Relaxed structures: Ni on InAlAs2(001)

The contact is strained to fit the semiconductor's face, in one or more orientations, and the learned potential PET-MAD chose the terminations. DFT then relaxed each cell, with the semiconductor's middle held.

A periodic cell with two interfaces (Al15As32In16Ni85), relaxed in r2SCAN:
148
Lattice="-8.3112 0 0 -4.1556 -8.3112 0 0.2056 3.3847 34.8143" pbc="T T T"
As -6.233 -4.156 0
As -2.078 -4.156 0
As -6.233 0 0
As -2.078 0 0
In -10.389 -6.233 1.603
In -6.233 -6.233 1.603
In -6.233 -2.078 1.603
In -2.078 -2.078 1.603
As -8.311 -6.233 3.206
As -4.156 -6.233 3.206
As -8.311 -2.078 3.206
As -4.156 -2.078 3.206
Al -8.311 -4.156 4.554
Al -4.156 -4.156 4.554
Al -8.311 0 4.554
Al -4.156 0 4.554
As -10.372 -4.174 5.835
As -6.249 -4.189 5.938
As -2.08 0.003 5.888
As -6.23 0.062 5.942
In -2.328 -2.124 7.432
In -9.969 -6.113 7.548
In -6.048 -2.06 7.503
In -6.418 -6.292 7.602
As -3.88 -4.916 9.245
Ni -4.204 -2.652 9.187
As -8.437 -1.241 9.219
Ni -4.354 -7.157 9.282
Ni -8.313 -6.412 9.393
As -3.921 -0.403 9.394
Ni -6.161 -1.242 10.097
Ni -10.145 -4.99 10.384
Al -1.972 -2.63 10.435
Al -6.12 -6.181 10.521
Al -6.081 -3.548 10.5
Ni -1.888 -0.219 10.516
As -6.113 1.028 10.669
Ni -7.935 -4.878 11.382
Ni -8.04 -2.491 11.386
Ni -3.851 -6.095 11.528
Ni -3.813 -3.764 11.521
Ni -3.871 -1.398 11.509
Ni -8.001 -0.152 11.542
Ni -3.803 0.992 11.617
Ni -9.836 -6.08 12.643
Ni -5.744 -4.909 12.59
Ni -9.854 -3.744 12.57
Ni -5.736 -2.525 12.615
Ni -1.609 -1.369 12.63
Ni -5.749 -0.196 12.645
Ni -1.554 1.006 12.66
Ni -3.462 -4.912 13.65
Ni -7.647 -3.723 13.582
Ni -7.65 -1.363 13.636
Ni -7.604 -6.091 13.661
Ni -3.481 -2.556 13.654
Ni -3.477 -0.186 13.671
Ni -7.631 1.024 13.671
Ni -5.35 -6.101 14.72
Ni -9.509 -4.917 14.731
Ni -5.371 -3.725 14.701
Ni -9.526 -2.559 14.697
Ni -5.36 -1.36 14.742
Ni -1.203 -0.181 14.738
Ni -5.35 1.016 14.716
Ni -7.27 -2.546 15.744
Ni -11.407 -6.105 15.77
Ni -7.255 -4.914 15.76
Ni -3.101 -3.737 15.78
Ni -3.099 -1.367 15.782
Ni -7.249 -0.172 15.773
Ni -3.099 1.017 15.766
Ni -9.162 -6.101 16.826
Ni -5.018 -4.918 16.815
Ni -9.164 -3.736 16.83
Ni -5.008 -2.544 16.829
Ni -9.165 -1.363 16.829
Ni -5.006 -0.17 16.836
Ni -0.843 1.012 16.824
Ni -6.919 -6.106 17.888
Ni -11.076 -4.919 17.899
Ni -6.92 -3.729 17.88
Ni -2.749 -2.547 17.91
Ni -6.913 -1.359 17.886
Ni -2.755 -0.169 17.884
Ni -6.907 1.017 17.899
Ni -4.665 -6.109 18.918
Ni -4.664 -3.725 18.918
Ni -8.806 -2.553 18.932
Ni -4.653 1.023 18.929
Ni -8.829 -4.92 18.968
Ni -4.647 -1.349 18.955
Ni -8.807 -0.181 18.951
Ni -10.706 -6.103 20.032
Ni -6.563 -4.92 19.985
Ni -10.702 -3.739 20.04
Ni -6.541 -2.543 20.001
Ni -2.363 -1.356 20.019
Ni -6.518 -0.174 20.017
Ni -2.391 1.013 19.996
Ni -4.29 -4.919 20.97
Ni -4.267 -2.552 21.022
Ni -8.42 -1.393 21.048
Ni -4.271 -0.134 21.049
Ni -8.426 1.025 21.018
Ni -8.508 -6.122 21.06
Ni -8.507 -3.716 21.064
Ni -6.191 -6.117 22.117
Ni -6.192 -3.725 22.125
Ni -10.381 -2.521 22.157
Ni -6.092 -1.399 22.241
Ni -1.943 -0.13 22.227
Ni -6.231 0.992 22.154
Ni -10.509 -4.921 22.519
As -8.068 -4.923 22.995
As -3.852 -1.249 23.035
As -8.014 -0.28 23.034
As -4.483 -4.919 23.215
Ni -8.125 -2.595 23.395
Ni -3.97 1.061 23.398
In -10.36 -3.258 24.608
In -5.836 -2.752 24.576
In -1.677 1.219 24.57
In -6.206 1.725 24.607
As -8.107 -2.816 26.088
As -3.952 1.278 26.083
As -3.944 -2.855 26.365
As -8.102 1.32 26.365
Al -8.102 -4.925 27.428
Al -8.091 -0.824 27.57
Al -3.935 -0.712 27.569
Al -3.993 -4.924 27.702
As -10.141 -4.926 28.897
As -6.11 -4.926 28.928
As -6.015 -0.775 28.914
As -1.859 -0.765 28.914
In -10.183 -2.849 30.516
In -6.028 -2.849 30.516
In -6.028 1.307 30.516
In -1.872 1.307 30.516
As -8.106 -2.849 32.119
As -3.95 -2.849 32.119
As -8.106 1.307 32.119
As -3.95 1.307 32.119
Al -8.106 -4.927 33.467
Al -3.95 -4.927 33.467
Al -8.106 -0.771 33.467
Al -3.95 -0.771 33.467

A periodic cell with two interfaces (Al24As54In24Ni133), relaxed in r2SCAN:
235
Lattice="8.3112 0 0 0 12.4669 0 -1.4783 -3.8088 37.7981" pbc="T T T"
As 2.078 0 0
As 6.233 0 0
As 2.078 4.156 0
As 6.233 4.156 0
As 2.078 8.311 0
As 6.233 8.311 0
In 2.078 2.078 1.603
In 6.233 2.078 1.603
In 2.078 6.233 1.603
In 6.233 6.233 1.603
In 2.078 10.389 1.603
In 6.233 10.389 1.603
As 0 2.078 3.206
As 4.156 2.078 3.206
As 0 6.233 3.206
As 4.156 6.233 3.206
As 0 10.389 3.206
As 4.156 10.389 3.206
Al 0 0 4.554
Al 4.156 0 4.554
Al 0 4.156 4.554
Al 4.156 4.156 4.554
Al 0 8.311 4.554
Al 4.156 8.311 4.554
As 2.086 0.082 5.847
As 2.132 8.377 5.821
As 6.186 -0.026 5.948
As 6.259 4.153 5.941
As 6.187 8.326 5.881
As 2.059 4.161 5.959
In 2.157 6.343 7.446
In 2.19 10.483 7.407
In 6.26 6.276 7.509
In 2.021 2.065 7.59
In 6.162 2.078 7.573
In 5.943 10.347 7.581
As -0.017 9.736 8.632
As -0.068 1.308 8.947
As 0.085 7.266 8.851
As 4.206 5.858 9.055
As 4.098 1.974 9.233
As 3.928 10.368 9.383
Al 3.93 3.941 10.73
Al 4.078 0.023 10.781
Al 0.2 2.505 10.998
Al 4.238 7.324 10.958
Al 0.425 10.105 10.988
As 1.551 0.043 11.118
As 1.498 4.742 11.073
Al 1.168 7.32 11.055
Ni 2.786 9.145 11.115
As 6.43 3.993 11.217
As 6.411 8.682 11.212
Ni 5.027 -1.221 12.833
Ni 4.999 1.236 12.912
Ni 2.968 4.939 12.918
Ni 0.929 8.751 12.935
Ni 7.108 10.011 12.934
Ni 0.863 -1.219 13.012
Ni 2.97 0.023 13.019
Ni 0.834 1.24 12.969
Ni 2.947 2.486 13.022
Ni 7.064 2.487 12.966
Ni 4.989 3.72 12.986
Ni 5.029 6.212 12.992
Ni 2.92 7.384 12.956
Ni 7.152 7.441 12.998
Ni 4.946 8.717 12.966
As 7.034 0.01 13.076
Ni 0.858 3.692 13.069
Ni 7.092 5.036 13.102
Ni 0.857 6.146 13.06
As 2.986 10.061 13.204
Ni -0.575 -1.262 15.045
Ni 5.633 0.008 15.038
Ni -0.572 1.265 15.04
Ni 3.594 1.263 15.037
Ni 1.512 2.475 15.046
Ni 5.649 2.494 15.022
Ni 3.584 3.727 15.013
Ni 5.665 4.976 15.047
Ni 3.594 6.209 14.988
Ni 1.502 7.453 15.031
Ni 5.675 7.47 15.011
Ni -0.558 8.725 14.998
Ni 5.663 9.961 15.006
Ni 3.61 -1.214 15.104
Ni 1.517 0.016 15.074
Ni -0.572 3.731 15.052
Ni 1.525 4.963 15.062
Ni -0.556 6.235 15.07
Ni 3.581 8.682 15.053
Ni 1.494 9.972 15.075
Ni 6.311 -1.248 17.031
Ni 6.318 1.243 17.042
Ni 6.32 3.725 17.049
Ni 4.24 4.97 17.03
Ni 2.174 6.225 17.037
Ni 6.327 6.224 17.041
Ni 0.091 7.487 17.048
Ni 4.249 7.46 17.038
Ni 6.32 8.724 17.019
Ni 2.163 -1.253 17.073
Ni 0.082 -0.005 17.061
Ni 4.236 0.013 17.084
Ni 2.165 1.24 17.06
Ni 0.093 2.487 17.054
Ni 4.246 2.492 17.054
Ni 2.166 3.729 17.062
Ni 0.093 4.972 17.062
Ni 2.159 8.717 17.054
Ni 0.079 9.965 17.056
Ni 4.241 9.959 17.051
Ni 2.828 7.469 19.049
Ni 6.977 7.474 19.043
Ni 4.903 8.715 19.043
Ni 0.744 -1.253 19.065
Ni 4.901 -1.255 19.06
Ni 2.825 -0.001 19.076
Ni 6.974 -0.005 19.052
Ni 0.744 1.24 19.069
Ni 4.902 1.244 19.074
Ni 2.827 2.489 19.066
Ni 6.978 2.485 19.058
Ni 0.745 3.732 19.073
Ni 4.903 3.736 19.065
Ni 2.828 4.978 19.052
Ni 6.98 4.974 19.051
Ni 0.747 6.226 19.054
Ni 4.906 6.222 19.053
Ni 0.744 8.718 19.06
Ni 2.825 9.963 19.061
Ni 6.973 9.968 19.05
Ni -0.672 -1.25 21.061
Ni 3.487 -1.252 21.069
Ni 1.415 -0.007 21.077
Ni 5.567 -0.007 21.073
Ni -0.675 1.24 21.078
Ni 3.482 1.245 21.089
Ni 1.396 2.487 21.076
Ni 5.552 2.486 21.075
Ni -0.675 3.731 21.078
Ni 3.481 3.732 21.081
Ni 1.415 4.977 21.07
Ni 5.569 4.98 21.067
Ni -0.67 6.223 21.055
Ni 3.486 6.22 21.057
Ni 1.407 7.476 21.061
Ni 5.562 7.476 21.061
Ni -0.667 8.719 21.06
Ni 3.49 8.717 21.063
Ni 1.405 9.962 21.067
Ni 5.562 9.962 21.06
Ni 2.073 -1.26 23.076
Ni 6.226 -1.258 23.073
Ni 0 0.005 23.071
Ni 4.158 0.007 23.077
Ni 2.061 1.257 23.098
Ni 6.218 1.26 23.095
Ni -0.009 2.49 23.12
Ni 4.149 2.488 23.123
Ni 2.061 3.715 23.098
Ni 6.216 3.717 23.095
Ni 0.001 4.966 23.07
Ni 4.157 4.965 23.072
Ni 2.072 6.229 23.064
Ni 6.229 6.229 23.064
Ni -0.006 7.464 23.07
Ni 4.151 7.463 23.072
Ni 2.074 8.718 23.066
Ni 6.229 8.719 23.061
Ni -0.006 9.974 23.077
Ni 4.151 9.972 23.077
Ni 2.726 -2.53 25.146
Ni 6.885 -2.521 25.141
As 2.728 -0.043 25.074
As 6.882 -0.044 25.072
As 2.728 5.014 25.066
As 6.883 5.016 25.065
Ni 2.731 7.483 25.14
Ni 6.884 7.495 25.134
As 0.647 8.713 25.134
As 4.801 8.712 25.132
Ni 0.651 -1.211 25.173
Ni 4.801 -1.216 25.171
Ni 0.638 1.25 25.207
Ni 4.806 1.25 25.21
Ni 2.733 2.478 25.167
Ni 6.888 2.495 25.168
Ni 0.65 3.732 25.231
Ni 4.796 3.731 25.234
Ni 0.647 6.192 25.159
Ni 4.809 6.191 25.163
In 0.586 2.468 27.449
In 4.744 2.466 27.453
In 0.603 -1.464 27.605
In 4.759 -1.464 27.605
In 0.605 6.311 27.601
In 4.759 6.309 27.605
As 2.667 2.426 29.135
As 6.825 2.426 29.137
As 2.682 -1.707 29.215
As 6.838 -1.708 29.216
As 2.682 6.551 29.214
As 6.839 6.55 29.214
Al 2.684 8.656 30.543
Al 6.84 8.655 30.543
Al 2.676 0.391 30.555
Al 6.832 0.391 30.556
Al 2.676 4.457 30.558
Al 6.832 4.457 30.559
As 0.599 0.352 31.899
As 4.754 0.352 31.898
As 0.599 4.497 31.901
As 4.754 4.497 31.901
As 0.606 8.657 31.885
As 4.761 8.658 31.885
In 0.6 -1.731 33.5
In 4.755 -1.731 33.5
In 0.6 2.425 33.5
In 4.755 2.425 33.5
In 0.6 6.58 33.5
In 4.755 6.58 33.5
As 2.677 -1.731 35.103
As 6.833 -1.731 35.103
As 2.677 2.425 35.103
As 6.833 2.425 35.103
As 2.677 6.58 35.103
As 6.833 6.58 35.103
Al 2.677 0.347 36.45
Al 6.833 0.347 36.45
Al 2.677 4.502 36.45
Al 6.833 4.502 36.45
Al 2.677 8.658 36.45
Al 6.833 8.658 36.45

A periodic cell with two interfaces (Al24As54In25Ni122), relaxed in r2SCAN:
225
Lattice="8.3112 0 0 0 12.4669 0 -2.2683 1.4528 36.8055" pbc="T T T"
As 2.078 0 0
As 6.233 0 0
As 2.078 4.156 0
As 6.233 4.156 0
As 2.078 8.311 0
As 6.233 8.311 0
In 2.078 2.078 1.603
In 6.233 2.078 1.603
In 2.078 6.233 1.603
In 6.233 6.233 1.603
In 2.078 10.389 1.603
In 6.233 10.389 1.603
As 0 2.078 3.206
As 4.156 2.078 3.206
As 0 6.233 3.206
As 4.156 6.233 3.206
As 0 10.389 3.206
As 4.156 10.389 3.206
Al 0 4.156 4.554
Al 4.156 4.156 4.554
Al 0 8.311 4.554
Al 4.156 8.311 4.554
Al 0 12.467 4.554
Al 4.156 12.467 4.554
As 2.071 4.123 5.878
As 6.246 4.106 5.879
As 6.234 8.347 5.902
As 2.078 8.354 5.892
As 6.223 12.422 5.888
As 2.066 12.462 5.947
In 2.179 6.229 7.396
In 6.313 6.215 7.404
In 6.275 2.018 7.486
In 2.133 2.1 7.558
In 2.099 10.378 7.589
In 6.104 10.396 7.575
As 4.254 6.079 8.992
As 0.104 6.308 8.972
As 4.231 1.948 9.158
As -0.113 10.691 9.165
As -0.045 2.042 9.256
As 4.088 10.401 9.306
Al 0.127 8.468 10.244
Al 4.178 8.145 10.29
Al 4.542 4.035 10.406
Al 0.315 4.26 10.353
Ni 0.053 12.619 10.674
In 2.742 12.699 10.85
Ni 6.863 2.614 11.311
Ni 7.073 10.502 11.328
Al 6.085 12.829 11.486
As 2.015 7.597 11.671
As 6.439 8.023 11.748
As 6.537 4.976 11.794
As 2.421 3.956 11.864
Ni 4.372 2.624 12.57
Ni 0.083 6.488 12.596
Al 0.179 1.576 12.702
Ni 0.188 4.013 12.731
Ni 4.286 5.171 12.654
Ni 4.177 7.845 12.661
Ni 0.238 8.92 12.683
As 0.293 11.316 12.804
As 4.272 10.28 12.894
Ni 4.262 12.634 12.874
Ni 6.264 11.442 13.63
Ni 6.189 1.486 13.693
Ni 6.146 6.483 13.693
Ni 2.01 12.699 13.701
Ni 2.063 2.678 13.751
Ni 6.187 3.895 13.781
Ni 2.028 5.271 13.785
Ni 6.171 9.008 13.779
Ni 2.077 10.173 13.792
Ni 2.006 7.702 13.915
Ni 3.9 1.48 14.809
Ni -0.256 2.717 14.827
Ni 3.924 3.955 14.782
Ni -0.259 5.239 14.793
Ni 3.912 6.458 14.784
Ni -0.268 7.693 14.821
Ni -0.241 12.696 14.775
Ni 3.909 8.946 14.9
Ni -0.256 10.177 14.852
Ni 3.893 11.452 14.914
Ni 1.62 1.473 15.817
Ni 5.763 2.703 15.837
Ni 1.603 3.977 15.819
Ni 5.775 5.208 15.799
Ni 5.772 7.69 15.832
Ni 5.794 12.699 15.778
Ni 1.594 6.444 15.881
Ni 1.597 8.955 15.892
Ni 5.785 10.202 15.856
Ni 1.619 11.453 15.863
Ni 3.482 5.205 16.843
Ni -0.672 1.469 16.859
Ni 3.48 2.732 16.854
Ni -0.684 3.975 16.861
Ni -0.688 6.451 16.877
Ni 3.465 7.679 16.89
Ni -0.685 8.938 16.883
Ni 3.469 10.193 16.913
Ni -0.68 11.444 16.873
Ni 3.478 12.717 16.893
Ni 5.355 1.464 17.903
Ni 1.198 2.718 17.886
Ni 5.356 3.963 17.888
Ni 1.191 5.201 17.921
Ni 5.354 6.449 17.894
Ni 1.188 7.7 17.925
Ni 5.343 8.943 17.909
Ni 1.186 10.204 17.928
Ni 5.356 11.458 17.894
Ni 1.192 12.694 17.908
Ni 3.088 1.484 18.927
Ni -1.071 2.705 18.917
Ni 3.084 3.972 18.928
Ni -1.071 5.207 18.933
Ni 3.083 6.44 18.937
Ni 3.074 8.946 18.949
Ni -1.082 10.194 18.933
Ni 3.077 11.441 18.935
Ni -1.072 12.7 18.919
Ni -1.083 7.698 18.954
Ni 0.81 1.473 19.984
Ni 4.967 2.725 19.975
Ni 0.806 3.954 19.983
Ni 4.97 5.213 19.97
Ni 0.809 6.453 19.985
Ni 4.956 7.699 19.993
Ni 0.805 8.945 19.986
Ni 4.962 10.188 19.977
Ni 0.798 11.448 19.995
Ni 4.962 12.683 19.978
Ni 6.847 1.469 21.011
Ni 2.688 2.725 20.978
Ni 6.848 3.943 20.973
Ni 2.687 5.215 21.008
Ni 6.843 6.441 21.01
Ni 2.688 7.699 21.003
Ni 6.84 8.959 21.01
Ni 2.685 10.187 21.014
Ni 6.842 11.457 20.978
Ni 2.685 12.681 20.981
Ni 4.546 1.467 22.015
Ni 4.536 3.964 22.047
Ni 0.385 5.216 22.048
Ni 0.385 10.183 22.048
Ni 4.534 11.437 22.043
Ni 0.388 2.704 22.075
Ni 4.538 6.454 22.07
Ni 0.415 7.698 22.053
Ni 4.537 8.947 22.074
Ni 0.387 12.697 22.073
Ni 2.257 1.468 22.972
Ni 2.249 3.947 23.038
Ni 6.41 5.143 23.016
Ni 6.466 7.7 23.039
Ni 6.408 10.258 23.023
Ni 2.249 11.453 23.039
Ni 6.463 2.725 23.056
Ni 2.314 6.504 23.081
Ni 2.31 8.892 23.085
Ni 6.467 12.676 23.056
Ni 4.112 2.713 24.122
Ni 0.002 3.981 24.139
Ni 0.004 11.417 24.138
Ni 4.116 12.684 24.121
Ni -0.028 6.483 24.193
Ni 4.362 7.697 24.235
Ni -0.03 8.917 24.196
Ni 4.059 5.174 24.288
Ni 4.059 10.222 24.284
Ni 0.132 1.465 24.471
As 5.985 1.465 24.942
As 1.77 5.278 24.955
As 6.086 6.107 25.022
As 6.082 9.282 25.026
As 1.771 10.116 24.959
As 2.424 1.46 25.212
Ni 6.061 3.796 25.365
Ni 6.062 11.596 25.36
In 3.764 3.693 26.542
In -0.149 7.697 26.502
In 3.763 11.694 26.539
In -0.01 3.148 26.555
In -0.013 12.243 26.554
In 3.896 7.686 26.656
As 6.047 3.571 28.058
As 6.046 11.809 28.056
As 6.072 7.688 28.226
As 1.875 3.538 28.332
As 1.826 7.691 28.259
As 1.873 11.846 28.33
Al 6.039 1.456 29.403
Al 6.054 5.599 29.517
Al 6.053 9.779 29.515
Al 1.864 5.63 29.626
Al 1.864 9.753 29.625
Al 1.931 1.457 29.662
As -0.228 1.454 30.878
As 4.043 1.453 30.907
As -0.219 5.607 30.925
As 3.981 5.605 30.9
As -0.22 9.767 30.924
As 3.981 9.769 30.899
In -0.191 3.531 32.507
In 3.965 3.531 32.507
In -0.191 7.686 32.507
In 3.965 7.686 32.507
In -0.191 11.842 32.507
In 3.965 11.842 32.507
As 1.887 3.531 34.11
As 6.043 3.531 34.11
As 1.887 7.686 34.11
As 6.043 7.686 34.11
As 1.887 11.842 34.11
As 6.043 11.842 34.11
Al 1.887 1.453 35.458
Al 6.043 1.453 35.458
Al 1.887 5.608 35.458
Al 6.043 5.608 35.458
Al 1.887 9.764 35.458
Al 6.043 9.764 35.458

A periodic cell with two interfaces (Al12As27In12Ni59), relaxed in r2SCAN:
110
Lattice="4.1556 4.1556 0 -8.3112 4.1556 0 -6.0351 -0.0621 36.1442" pbc="T T T"
As -6.233 4.156 0
As -2.078 4.156 0
As 2.078 4.156 0
In -2.078 2.078 1.603
In -6.233 6.233 1.603
In -2.078 6.233 1.603
As -4.156 2.078 3.206
As 0 2.078 3.206
As -4.156 6.233 3.206
Al -8.311 4.156 4.554
Al -4.156 4.156 4.554
Al 0 4.156 4.554
As -6.232 4.116 5.895
As 2.083 4.129 5.908
As -2.087 4.198 5.882
In -2.075 2.111 7.43
In -6.24 6.174 7.497
In -2.114 6.23 7.557
As -4.132 2.022 9.063
As -0.018 2.074 9.056
As -4.2 6.177 9.19
Al 0.336 4.124 10.505
Al -8.818 4.247 10.516
Al -4.165 3.959 10.625
Ni -4.141 6.239 11.609
As -1.942 2.572 11.677
As -5.899 2.011 11.899
As -6.589 6.12 11.93
Ni -2.205 0.235 12.309
Ni -5.495 4.211 12.66
Ni -0.591 4.249 12.686
Ni -8.011 4.347 12.739
Ni -3.08 4.271 12.77
Ni -4.44 2.341 13.824
Ni -7.804 6.576 13.848
Ni -5.279 6.586 13.813
Ni -1.964 2.345 13.907
Ni -7.001 2.411 13.859
Ni -3.344 0.477 14.793
Ni -9.179 4.634 14.833
Ni -6.693 4.667 14.834
Ni -4.224 4.649 14.855
Ni -1.708 4.641 14.858
Ni -8.129 2.756 15.914
Ni -5.633 2.77 15.878
Ni -3.148 2.766 15.907
Ni -0.642 2.762 15.916
Ni -6.453 6.923 15.882
Ni -4.544 0.864 16.911
Ni -2.059 0.873 16.914
Ni -7.873 5.014 16.917
Ni -5.383 5.023 16.932
Ni -2.9 5.022 16.933
Ni -6.793 3.117 17.954
Ni -4.324 3.116 17.97
Ni -1.83 3.12 17.969
Ni -7.63 7.282 17.955
Ni -5.154 7.269 17.954
Ni -3.252 1.222 19.015
Ni -9.069 5.371 18.993
Ni -6.575 5.372 19
Ni -4.084 5.373 19.038
Ni -1.592 5.372 19.008
Ni -7.982 3.482 20.003
Ni -5.504 3.474 20.04
Ni -2.999 3.476 20.048
Ni -0.507 3.478 20.007
Ni -6.315 7.622 20.011
Ni -4.43 1.6 21.095
Ni -1.929 1.591 21.089
Ni -7.757 5.736 21.072
Ni -5.274 5.732 21.118
Ni -2.79 5.756 21.126
Ni -7.489 8.016 22.031
Ni -9.131 3.772 22.069
Ni -6.703 3.83 22.089
Ni -4.199 3.835 22.114
Ni -1.635 3.856 22.085
Ni -5.555 1.99 23.226
Ni -8.915 6.12 23.154
Ni -6.48 6.164 23.241
Ni -3.074 2.031 23.255
Ni -3.939 5.922 23.395
As -10.25 4.254 24.045
Ni -7.911 4.192 24.204
As -5.575 4.196 24.166
As -2.466 4.189 24.199
Ni -0.112 4.155 24.233
In -3.992 1.963 25.849
In -8.085 6.243 25.806
In -8.118 2.417 25.975
Ni -1.668 4.044 26.378
As -10.21 6.127 27.531
As -6.061 6.18 27.529
As -6.041 2.02 27.57
Al -10.186 4.058 28.912
Al -6.007 4.125 28.897
Al -1.87 4.056 28.909
As -8.096 4.095 30.238
As -3.946 4.095 30.246
As -12.262 4.095 30.251
In -8.113 2.016 31.846
In -3.957 2.016 31.846
In -8.113 6.171 31.846
As -6.035 2.016 33.449
As -10.191 6.171 33.449
As -6.035 6.171 33.449
Al -10.191 4.093 34.797
Al -6.035 4.093 34.797
Al -1.88 4.093 34.797
